Relaxed crystal structures

Be3P2 (P-3m1), relaxed in r2SCAN:
{"group": "P-3m1", "cell": {"a": 3.505, "c": 5.732}, "sites": [["Be", "2d", "1/3", "2/3", 0.3799], ["Be", "1a", 0, 0, 0], ["P", "2d", "1/3", "2/3", 0.7612]]}
